Relaxed structures from a DFT study of W on Ga's site in GaP (F-43m)

They can include metastable forms and reference structures, such as a clean host or a free molecule. Learned potentials proposed many of the starting structures, and made any amorphous part.

A periodic cell (Ga127P128W, charge +1, net moment 2 μB), relaxed in DD-r2SCAN (10.7% exact exchange):
256
Lattice="-10.8878 10.8878 10.8878 10.8878 -10.8878 10.8878 10.8878 10.8878 -10.8878" pbc="T T T"
Ga 10.861 8.143 -8.143
Ga 8.142 10.862 -8.143
P 6.802 6.803 -6.803
P 12.251 6.803 -6.803
P 9.525 9.525 -6.793
P 6.802 12.252 -6.803
Ga 5.441 5.441 -5.441
Ga 10.882 5.441 -5.441
Ga 8.158 8.159 -5.434
Ga 5.44 10.882 -5.441
P 6.804 4.082 -4.082
P 12.248 4.084 -4.084
P 4.081 6.804 -4.082
P 9.526 6.803 -4.08
P 6.803 9.526 -4.08
P 4.083 12.249 -4.084
Ga 5.448 2.72 -2.72
Ga 10.886 2.722 -2.722
Ga 16.321 2.729 -2.729
Ga 2.719 5.449 -2.72
Ga 8.164 5.441 -2.719
Ga 13.606 5.446 -2.723
Ga 5.441 8.165 -2.719
Ga 10.886 8.165 -2.718
Ga 2.722 10.887 -2.722
Ga 8.164 10.886 -2.718
Ga 5.446 13.607 -2.723
Ga 2.729 16.322 -2.729
P 1.362 1.363 -1.363
P 6.808 1.361 -1.361
P 12.247 1.361 -1.361
P 17.681 1.363 -1.363
P 4.084 4.085 -1.364
P 9.527 4.083 -1.36
P 14.967 4.085 -1.361
P 1.361 6.809 -1.361
P 6.804 6.804 -1.361
P 12.248 6.805 -1.36
P 4.082 9.528 -1.36
P 9.526 9.526 -1.36
P 1.361 12.248 -1.361
P 6.804 12.248 -1.36
P 4.084 14.968 -1.361
P 1.362 17.681 -1.363
W -0.001 0 0
Ga 5.455 0 0
Ga 10.887 0 0
Ga 16.319 0 0
Ga 2.744 2.745 0.026
Ga 8.169 2.723 0.002
Ga 13.606 2.723 -0.001
Ga 5.447 5.447 0.005
Ga 10.887 5.444 0
Ga -0.001 5.456 0
Ga 2.722 8.169 0.002
Ga 8.165 8.166 0.001
Ga -0.001 10.888 0
Ga 5.443 10.888 0
Ga 2.722 13.606 -0.001
Ga -0.001 16.32 0
P 1.362 -1.363 1.363
P 6.808 -1.361 1.361
P 12.247 -1.362 1.362
P 17.681 -1.363 1.363
P -1.363 1.363 1.363
P 4.094 1.363 1.363
P 9.527 1.361 1.362
P 14.966 1.361 1.361
P 1.362 4.095 1.363
P 6.807 4.085 1.362
P 12.248 4.083 1.361
P -1.362 6.809 1.361
P 4.084 6.808 1.362
P 9.527 6.805 1.36
P 1.361 9.528 1.362
P 6.804 9.527 1.36
P -1.362 12.248 1.362
P 4.082 12.248 1.361
P 1.361 14.967 1.361
P -1.363 17.681 1.363
Ga 5.448 -2.72 2.72
Ga 10.886 -2.722 2.722
Ga 16.321 -2.729 2.729
Ga 2.744 0.026 2.745
Ga 8.169 0.001 2.723
Ga 13.606 -0.001 2.723
Ga 0.026 2.745 2.745
Ga 5.453 2.729 2.729
Ga 10.888 2.722 2.722
Ga 16.326 2.72 2.72
Ga -2.721 5.449 2.72
Ga 8.168 5.446 2.723
Ga 13.61 5.441 2.719
Ga 2.729 5.454 2.729
Ga 0.001 8.169 2.723
Ga 5.446 8.169 2.723
Ga 10.889 8.165 2.719
Ga -2.723 10.887 2.722
Ga 2.722 10.889 2.722
Ga 8.164 10.889 2.719
Ga -0.002 13.606 2.723
Ga 5.441 13.611 2.719
Ga -2.73 16.322 2.729
Ga 2.719 16.327 2.72
P 6.804 -4.082 4.082
P 12.248 -4.084 4.084
P 4.084 -1.364 4.085
P 9.527 -1.361 4.083
P 14.967 -1.362 4.085
P 1.362 1.363 4.095
P 6.807 1.362 4.085
P 12.247 1.361 4.083
P -1.365 4.085 4.085
P 4.085 4.085 4.085
P 9.526 4.084 4.084
P 14.971 4.082 4.082
P -4.083 6.804 4.082
P 1.361 6.808 4.085
P 6.805 6.806 4.084
P 12.249 6.803 4.08
P -1.361 9.528 4.083
P 4.083 9.527 4.084
P 9.526 9.527 4.079
P -4.084 12.249 4.084
P 1.36 12.248 4.083
P 6.803 12.249 4.08
P -1.362 14.968 4.085
P 4.081 14.972 4.082
Ga 5.441 -5.441 5.441
Ga 10.882 -5.441 5.441
Ga 2.719 -2.72 5.449
Ga 8.164 -2.719 5.442
Ga 13.606 -2.723 5.447
Ga 5.447 0.005 5.447
Ga 10.887 0 5.444
Ga -2.721 2.72 5.449
Ga 8.168 2.723 5.447
Ga 13.61 2.719 5.442
Ga -5.442 5.441 5.441
Ga 0.005 5.447 5.447
Ga 5.446 5.447 5.447
Ga 10.893 5.441 5.441
Ga -2.72 8.165 5.442
Ga 2.722 8.169 5.447
Ga 8.167 8.168 5.439
Ga -5.441 10.882 5.441
Ga -0.001 10.888 5.444
Ga 5.44 10.893 5.441
Ga -2.724 13.607 5.447
Ga 2.718 13.611 5.442
Ga -0.001 0 5.456
Ga 2.729 2.729 5.454
P 6.802 -6.803 6.803
P 12.251 -6.803 6.803
P 4.081 -4.082 6.804
P 9.526 -4.08 6.803
P 1.361 -1.361 6.809
P 6.804 -1.361 6.804
P 12.248 -1.36 6.805
P -1.362 1.361 6.809
P 4.084 1.362 6.808
P 9.527 1.36 6.805
P -4.083 4.082 6.804
P 1.361 4.085 6.808
P 6.805 4.084 6.806
P 12.249 4.08 6.803
P -6.803 6.803 6.803
P -1.361 6.804 6.804
P 4.083 6.806 6.806
P 9.523 6.803 6.803
P -4.08 9.526 6.803
P 1.36 9.527 6.805
P 6.802 9.524 6.803
P -1.361 12.248 6.805
P 4.079 12.249 6.803
P -6.804 12.252 6.803
Ga 10.861 -8.143 8.143
Ga 10.913 8.143 8.143
Ga -8.143 10.862 8.143
Ga 8.142 10.914 8.143
Ga 8.158 -5.434 8.159
Ga 5.441 -2.719 8.165
Ga 10.886 -2.718 8.165
Ga 2.722 0.001 8.17
Ga 8.165 0.001 8.166
Ga 0.001 2.723 8.17
Ga 5.446 2.723 8.169
Ga 10.889 2.718 8.165
Ga -2.72 5.441 8.165
Ga 2.722 5.446 8.169
Ga 8.167 5.439 8.168
Ga -5.435 8.159 8.159
Ga 0 8.166 8.166
Ga 5.438 8.168 8.168
Ga -2.719 10.886 8.165
Ga 2.718 10.889 8.165
P 9.525 -6.793 9.525
P 6.803 -4.08 9.526
P 4.082 -1.361 9.528
P 9.526 -1.36 9.526
P 1.361 1.361 9.528
P 6.804 1.36 9.527
P -1.361 4.083 9.528
P 4.083 4.084 9.527
P 9.526 4.079 9.527
P -4.08 6.803 9.526
P 1.36 6.805 9.527
P 6.802 6.803 9.524
P -6.794 9.525 9.525
P -1.36 9.526 9.526
P 4.078 9.527 9.527
P 9.525 9.525 9.525
Ga 8.142 -8.143 10.862
Ga 5.44 -5.441 10.883
Ga 2.722 -2.722 10.887
Ga 8.164 -2.718 10.887
Ga -0.001 0 10.888
Ga 5.443 0 10.888
Ga -2.723 2.722 10.887
Ga 2.722 2.722 10.889
Ga 8.164 2.718 10.889
Ga -5.441 5.441 10.883
Ga -0.001 5.444 10.888
Ga 5.44 5.441 10.893
Ga -8.144 8.143 10.862
Ga 8.142 8.143 10.914
Ga -2.719 8.165 10.887
Ga 2.718 8.165 10.889
P 4.083 -4.084 12.249
P 1.361 -1.362 12.248
P 6.804 -1.36 12.249
P -1.362 1.361 12.248
P 4.082 1.361 12.248
P -4.084 4.084 12.249
P 1.36 4.083 12.248
P 6.803 4.08 12.25
P -1.361 6.805 12.249
P 4.079 6.803 12.25
P 6.802 -6.803 12.252
P -6.804 6.803 12.252
Ga 5.446 -2.723 13.607
Ga 2.722 -0.001 13.606
Ga -0.002 2.723 13.606
Ga 5.441 2.719 13.611
Ga -2.724 5.446 13.607
Ga 2.718 5.441 13.611
P 4.084 -1.362 14.968
P 1.361 1.361 14.967
P -1.362 4.085 14.968
P 4.081 4.082 14.972
Ga 2.729 -2.729 16.322
Ga -0.001 0 16.32
Ga -2.73 2.729 16.322
Ga 2.719 2.72 16.327
P 1.362 -1.363 17.681
P -1.363 1.363 17.681

A periodic cell (Ga127P128W, net moment 1 μB), relaxed in DD-r2SCAN (10.7% exact exchange):
256
Lattice="-10.8878 10.8878 10.8878 10.8878 -10.8878 10.8878 10.8878 10.8878 -10.8878" pbc="T T T"
Ga 10.888 8.157 -8.152
Ga 8.157 10.888 -8.152
P 6.805 6.805 -6.804
P 12.25 6.8 -6.793
P 9.525 9.525 -6.798
P 6.8 12.25 -6.794
Ga 5.443 5.444 -5.444
Ga 10.886 5.44 -5.437
Ga 8.164 8.165 -5.441
Ga 5.44 10.886 -5.437
P 6.803 4.082 -4.082
P 12.249 4.08 -4.079
P 4.082 6.804 -4.082
P 9.525 6.803 -4.079
P 6.803 9.525 -4.08
P 4.08 12.249 -4.08
Ga 10.887 2.72 -2.72
Ga 16.33 2.722 -2.723
Ga 8.164 5.442 -2.72
Ga 13.609 5.443 -2.72
Ga 5.442 8.165 -2.72
Ga 10.887 8.165 -2.72
Ga 2.719 10.888 -2.72
Ga 8.165 10.887 -2.72
Ga 5.442 13.61 -2.72
P 1.354 1.355 -1.356
P 6.803 1.36 -1.362
P 12.249 1.36 -1.36
P 4.08 4.08 -1.363
P 9.526 4.081 -1.36
P 14.971 4.082 -1.36
P 6.802 6.803 -1.36
P 12.248 6.804 -1.36
P 4.081 9.526 -1.36
P 9.526 9.526 -1.36
P 1.359 12.25 -1.36
P 6.804 12.249 -1.36
P 4.081 14.971 -1.36
W -0.001 0 0
Ga 5.443 0 0
Ga 10.887 0 0
Ga 16.332 0 0
Ga 2.728 2.729 0.016
Ga 8.164 2.721 0
Ga 13.61 2.721 0.001
Ga -0.001 5.443 0
Ga 5.442 5.442 0.001
Ga 10.887 5.443 0
Ga 2.72 8.165 0
Ga 8.164 8.165 0
Ga -0.001 10.888 0
Ga 5.442 10.888 0
Ga 2.72 13.611 0.001
Ga -0.001 16.332 0
P 1.354 -1.355 1.356
P 6.803 -1.36 1.362
P 12.249 -1.36 1.36
P 17.69 -1.359 1.365
P -1.356 1.355 1.356
P 4.085 1.359 1.365
P 9.525 1.36 1.36
P 14.971 1.36 1.362
P 1.358 4.085 1.365
P 6.804 4.082 1.361
P 12.249 4.081 1.36
P -1.361 6.804 1.362
P 4.081 6.804 1.361
P 9.526 6.804 1.36
P 1.359 9.526 1.36
P 6.804 9.527 1.36
P -1.361 12.25 1.36
P 4.081 12.249 1.36
P 1.359 14.972 1.362
P -1.359 17.69 1.365
Ga 5.442 -2.719 2.724
Ga 10.887 -2.72 2.72
Ga 16.33 -2.722 2.724
Ga 2.73 0 2.736
Ga 8.165 0 2.723
Ga 13.61 0 2.723
Ga -0.001 2.731 2.736
Ga 5.444 2.722 2.724
Ga 10.887 2.72 2.72
Ga 16.332 2.719 2.724
Ga -2.72 5.443 2.724
Ga 2.721 5.445 2.724
Ga 8.165 5.443 2.72
Ga 13.61 5.442 2.721
Ga 0 8.165 2.723
Ga 5.442 8.166 2.72
Ga 10.888 8.165 2.721
Ga -2.721 10.888 2.72
Ga 2.719 10.888 2.72
Ga 8.165 10.888 2.721
Ga -0.001 13.61 2.723
Ga 5.442 13.611 2.721
Ga -2.722 16.331 2.724
Ga 2.719 16.332 2.724
P 6.803 -4.082 4.083
P 12.249 -4.08 4.08
P 4.087 -1.363 4.094
P 9.526 -1.36 4.083
P 14.97 -1.361 4.085
P 1.362 1.363 4.09
P 6.805 1.361 4.085
P 12.248 1.36 4.083
P -1.363 4.088 4.095
P 4.082 4.083 4.084
P 9.526 4.08 4.08
P 14.971 4.082 4.083
P -4.083 6.804 4.083
P 1.361 6.806 4.085
P 6.803 6.803 4.08
P 12.25 6.803 4.08
P -1.361 9.527 4.083
P 4.08 9.526 4.08
P 9.527 9.527 4.08
P -4.081 12.249 4.08
P 1.36 12.249 4.083
P 6.803 12.25 4.08
P -1.362 14.97 4.085
P 4.082 14.972 4.083
Ga 5.443 -5.444 5.444
Ga 8.165 -2.721 5.443
Ga 13.609 -2.722 5.445
Ga -0.001 0 5.447
Ga 10.887 0 5.444
Ga 2.722 2.723 5.447
Ga 8.166 2.722 5.445
Ga 13.61 2.721 5.443
Ga -5.445 5.444 5.444
Ga 5.443 5.444 5.444
Ga 10.889 5.44 5.437
Ga -2.722 8.166 5.443
Ga 2.722 8.167 5.445
Ga 8.165 8.165 5.437
Ga -0.001 10.888 5.444
Ga 5.44 10.889 5.438
Ga -2.723 13.609 5.445
Ga 2.721 13.61 5.443
Ga 2.722 -2.723 5.451
Ga 5.447 0.002 5.451
Ga -2.723 2.723 5.451
Ga 0.001 5.448 5.451
P 6.805 -6.805 6.804
P 4.084 -4.084 6.808
P 9.526 -4.082 6.803
P 1.36 -1.361 6.808
P 6.807 -1.361 6.808
P 12.248 -1.361 6.805
P -1.361 1.361 6.808
P 4.084 1.362 6.808
P 9.527 1.361 6.805
P -4.085 4.084 6.808
P 1.362 4.085 6.808
P 6.805 4.084 6.805
P 12.248 4.082 6.803
P -6.806 6.805 6.804
P -1.362 6.808 6.808
P 4.084 6.806 6.805
P 9.525 6.8 6.794
P -4.083 9.527 6.803
P 1.36 9.527 6.806
P 6.8 9.525 6.794
P -1.362 12.248 6.806
P 4.082 12.249 6.803
Ga 8.166 -5.443 8.164
Ga 13.606 -5.445 8.164
Ga 5.444 -2.722 8.168
Ga 10.887 -2.722 8.165
Ga 2.722 0 8.168
Ga 8.167 0 8.168
Ga 0 2.723 8.168
Ga 5.445 2.723 8.168
Ga 10.888 2.722 8.165
Ga -2.723 5.445 8.168
Ga 2.722 5.446 8.168
Ga 8.168 5.445 8.164
Ga 13.609 5.443 8.164
Ga -5.444 8.166 8.164
Ga -0.001 8.168 8.168
Ga 5.444 8.169 8.164
Ga 10.886 8.157 8.152
Ga -2.723 10.887 8.165
Ga 2.722 10.888 8.165
Ga 8.157 10.888 8.152
Ga -5.445 13.607 8.164
P 9.529 -6.802 9.523
P 6.806 -4.083 9.527
P 12.247 -4.084 9.526
P 4.083 -1.361 9.528
P 9.527 -1.362 9.528
P 1.361 1.362 9.528
P 6.806 1.361 9.528
P -1.362 4.084 9.528
P 4.084 4.085 9.528
P 9.527 4.084 9.526
P -4.084 6.806 9.527
P 1.361 6.806 9.528
P 6.807 6.807 9.525
P 12.246 6.802 9.523
P -6.803 9.529 9.523
P -1.362 9.528 9.528
P 4.083 9.528 9.526
P 9.532 9.533 9.532
P 6.802 12.247 9.523
Ga 8.158 -8.159 10.872
Ga 5.445 -5.446 10.887
Ga 2.722 -2.723 10.888
Ga 8.166 -2.723 10.889
Ga -0.001 0 10.888
Ga 5.445 0 10.888
Ga -2.724 2.723 10.888
Ga 2.722 2.723 10.888
Ga 8.166 2.723 10.888
Ga -5.446 5.446 10.887
Ga -0.001 5.445 10.888
Ga 5.445 5.446 10.889
Ga -8.16 8.159 10.872
Ga -2.724 8.167 10.889
Ga 2.722 8.167 10.888
Ga 8.158 8.159 10.904
P 4.084 -4.085 12.248
P 1.361 -1.362 12.248
P 6.806 -1.361 12.248
P -1.362 1.362 12.248
P 4.083 1.361 12.248
P -4.086 4.085 12.248
P 1.36 4.084 12.248
P 6.806 4.083 12.249
P -1.362 6.806 12.248
P 4.083 6.806 12.249
P 6.807 -6.807 12.251
P -6.808 6.807 12.251
Ga 5.445 -2.723 13.608
Ga 2.722 0 13.608
Ga -0.001 2.723 13.608
Ga 5.444 2.722 13.608
Ga -2.724 5.446 13.608
Ga 2.722 5.445 13.608
P 4.084 -1.362 14.968
P 1.36 1.361 14.968
P -1.363 4.084 14.968
P 4.084 4.085 14.968
Ga 2.722 -2.723 16.329
Ga -0.001 0 16.329
Ga 5.447 -0.002 16.325
Ga -2.723 2.723 16.329
Ga 2.722 2.723 16.325
Ga -0.002 5.448 16.325
P 1.362 -1.363 17.686
P -1.363 1.363 17.686
P 4.087 1.363 17.682
P 1.362 4.088 17.681
Ga 2.73 0 19.04
Ga 0 2.731 19.04

A periodic cell (Ga127P128W, charge -1), relaxed in DD-r2SCAN (10.7% exact exchange):
256
Lattice="-10.8878 10.8878 10.8878 10.8878 -10.8878 10.8878 10.8878 10.8878 -10.8878" pbc="T T T"
Ga 10.9 8.167 -8.167
Ga 8.167 10.901 -8.167
P 6.806 6.807 -6.806
P 12.249 6.798 -6.797
P 9.526 9.526 -6.807
P 6.797 12.25 -6.797
Ga 5.446 5.447 -5.447
Ga 10.89 5.441 -5.441
Ga 8.171 8.171 -5.45
Ga 5.44 10.89 -5.441
P 6.806 4.084 -4.084
P 12.248 4.079 -4.079
P 4.084 6.807 -4.084
P 9.526 6.805 -4.083
P 6.804 9.527 -4.083
P 4.079 12.249 -4.079
Ga 5.442 2.724 -2.724
Ga 10.888 2.72 -2.719
Ga 16.337 2.717 -2.716
Ga 2.723 5.443 -2.724
Ga 8.167 5.445 -2.723
Ga 13.61 5.443 -2.72
Ga 5.445 8.167 -2.723
Ga 10.888 8.166 -2.725
Ga 2.719 10.889 -2.719
Ga 8.166 10.889 -2.725
Ga 5.442 13.611 -2.72
Ga 2.716 16.338 -2.716
P 6.801 1.361 -1.36
P 12.25 1.36 -1.359
P 17.695 1.362 -1.361
P 4.089 4.09 -1.362
P 9.526 4.082 -1.36
P 14.971 4.083 -1.361
P 1.36 6.802 -1.36
P 6.808 6.808 -1.361
P 12.248 6.806 -1.361
P 4.082 9.526 -1.36
P 9.528 9.528 -1.362
P 6.805 12.248 -1.361
P 1.359 12.25 -1.359
P 4.082 14.972 -1.361
P 1.361 17.695 -1.361
P 1.344 1.344 -1.344
W -0.001 0 0
Ga 5.433 0 0
Ga 10.887 0 0
Ga 16.341 0 0
Ga 2.72 2.72 -0.013
Ga 8.162 2.721 -0.001
Ga 13.613 2.721 0.001
Ga -0.001 5.434 0
Ga 5.446 5.447 -0.002
Ga 10.887 5.444 0
Ga 2.721 8.163 -0.001
Ga 8.168 8.168 0
Ga -0.001 10.888 0
Ga 5.443 10.888 0
Ga 2.721 13.613 0.001
Ga -0.001 16.342 0
P 1.344 -1.344 1.345
P -1.345 1.344 1.345
P 6.801 -1.361 1.361
P 12.25 -1.36 1.36
P 17.695 -1.362 1.362
P 4.08 1.362 1.362
P 9.525 1.36 1.36
P 14.973 1.361 1.361
P 1.361 4.081 1.362
P 6.804 4.083 1.361
P 12.249 4.082 1.361
P -1.361 6.802 1.361
P 4.082 6.804 1.361
P 9.527 6.806 1.362
P 1.359 9.525 1.36
P 6.805 9.527 1.362
P 4.082 12.249 1.361
P -1.36 12.25 1.36
P 1.36 14.974 1.361
P -1.362 17.695 1.362
Ga 5.442 -2.724 2.724
Ga 10.888 -2.72 2.72
Ga 16.337 -2.717 2.717
Ga 2.72 -0.013 2.721
Ga 8.162 -0.001 2.722
Ga 13.612 0.001 2.722
Ga -0.014 2.72 2.721
Ga 5.437 2.717 2.717
Ga 10.887 2.72 2.72
Ga 16.332 2.724 2.724
Ga -2.725 5.443 2.724
Ga 2.716 5.438 2.717
Ga 8.164 5.443 2.721
Ga 13.608 5.445 2.724
Ga -0.002 8.163 2.722
Ga 5.442 8.165 2.721
Ga 10.886 8.166 2.726
Ga -2.72 10.889 2.72
Ga 2.719 10.887 2.72
Ga 8.166 10.887 2.726
Ga 0.001 13.613 2.722
Ga 5.445 13.608 2.724
Ga -2.717 16.338 2.717
Ga 2.723 16.333 2.724
P 6.806 -4.084 4.085
P 12.248 -4.079 4.08
P 4.089 -1.362 4.09
P 9.526 -1.36 4.083
P 14.971 -1.361 4.083
P 1.361 1.362 4.081
P 6.804 1.361 4.083
P 12.249 1.361 4.083
P -1.363 4.09 4.09
P 4.08 4.081 4.081
P 9.526 4.079 4.08
P 14.969 4.084 4.085
P -4.085 6.807 4.085
P 1.36 6.804 4.083
P 6.803 6.804 4.082
P 12.248 6.805 4.084
P -1.361 9.526 4.083
P 4.079 9.527 4.08
P 9.527 9.527 4.086
P -4.08 12.249 4.08
P 1.36 12.249 4.083
P 6.804 12.249 4.084
P -1.362 14.972 4.083
P 4.084 14.969 4.085
Ga 5.446 -5.447 5.447
Ga 10.89 -5.441 5.441
Ga 2.723 -2.724 5.443
Ga 8.167 -2.723 5.446
Ga 13.61 -2.72 5.443
Ga -0.001 0 5.434
Ga 5.446 -0.002 5.447
Ga 10.887 0 5.444
Ga -2.725 2.724 5.443
Ga 2.716 2.717 5.438
Ga 8.164 2.72 5.443
Ga 13.608 2.723 5.446
Ga -5.448 5.447 5.447
Ga -0.003 5.447 5.447
Ga 5.44 5.441 5.441
Ga 10.885 5.441 5.441
Ga -2.724 8.167 5.446
Ga 2.72 8.165 5.443
Ga 8.163 8.164 5.445
Ga -5.442 10.89 5.441
Ga -0.001 10.888 5.444
Ga 5.44 10.885 5.441
Ga -2.721 13.611 5.443
Ga 2.723 13.608 5.446
P 6.806 -6.807 6.807
P 12.249 -6.798 6.798
P 4.084 -4.084 6.807
P 9.526 -4.084 6.805
P 1.36 -1.361 6.802
P 6.808 -1.361 6.809
P 12.248 -1.361 6.806
P -1.361 1.361 6.802
P 4.082 1.361 6.805
P 9.527 1.361 6.806
P -4.085 4.084 6.807
P 1.36 4.083 6.805
P 6.803 4.081 6.804
P 12.248 4.084 6.805
P -6.807 6.807 6.807
P -1.362 6.808 6.809
P 4.081 6.804 6.804
P 9.525 6.798 6.798
P -4.084 9.527 6.805
P 1.361 9.527 6.806
P 6.797 9.526 6.798
P -6.798 12.25 6.798
P -1.362 12.248 6.806
P 4.083 12.249 6.805
Ga 10.9 -8.167 8.168
Ga 8.171 -5.45 8.172
Ga 5.445 -2.723 8.168
Ga 10.888 -2.725 8.167
Ga 2.721 -0.001 8.163
Ga 8.168 -0.001 8.169
Ga -0.002 2.721 8.163
Ga 5.442 2.72 8.165
Ga 10.886 2.725 8.167
Ga -2.724 5.445 8.168
Ga 2.72 5.443 8.165
Ga 8.163 5.445 8.164
Ga -5.451 8.171 8.172
Ga -0.001 8.168 8.169
Ga 5.444 8.164 8.164
Ga 10.874 8.167 8.168
Ga -8.168 10.901 8.168
Ga -2.726 10.889 8.167
Ga 2.725 10.887 8.167
Ga 8.167 10.875 8.168
P 9.526 -6.807 9.526
P 6.804 -4.084 9.527
P 4.082 -1.36 9.527
P 9.528 -1.362 9.529
P 1.359 1.36 9.526
P 6.805 1.361 9.528
P -1.361 4.082 9.527
P 4.079 4.079 9.527
P 9.527 4.086 9.528
P -4.084 6.805 9.527
P 1.361 6.806 9.528
P 6.797 6.798 9.526
P -6.808 9.526 9.527
P -1.363 9.528 9.529
P 4.085 9.527 9.528
P 9.543 9.544 9.544
Ga 8.167 -8.167 10.901
Ga 5.44 -5.441 10.891
Ga 2.719 -2.72 10.889
Ga 8.166 -2.725 10.889
Ga -0.001 0 10.888
Ga 5.443 0 10.888
Ga -2.72 2.72 10.889
Ga 2.719 2.72 10.888
Ga 8.166 2.725 10.887
Ga -5.442 5.441 10.891
Ga -0.001 5.444 10.888
Ga 5.44 5.441 10.886
Ga -8.168 8.167 10.901
Ga -2.726 8.166 10.889
Ga 2.725 8.166 10.887
Ga 8.167 8.167 10.875
P 4.079 -4.079 12.249
P 6.805 -1.361 12.249
P 4.082 1.361 12.25
P -4.08 4.079 12.249
P 1.36 4.082 12.25
P 6.804 4.084 12.249
P -1.362 6.806 12.249
P 4.083 6.805 12.249
P 6.797 -6.798 12.25
P 1.359 -1.36 12.251
P -1.36 1.36 12.251
P -6.798 6.798 12.25
Ga 5.442 -2.72 13.611
Ga 2.721 0.001 13.613
Ga 0 2.721 13.613
Ga 5.445 2.723 13.609
Ga -2.721 5.443 13.611
Ga 2.723 5.445 13.609
P 4.082 -1.361 14.972
P 1.36 1.361 14.974
P -1.362 4.083 14.972
P 4.084 4.084 14.97
Ga 2.716 -2.717 16.338
Ga -0.001 0 16.342
Ga -2.717 2.717 16.338
Ga 2.723 2.724 16.333
P 1.361 -1.362 17.696
P -1.362 1.362 17.696
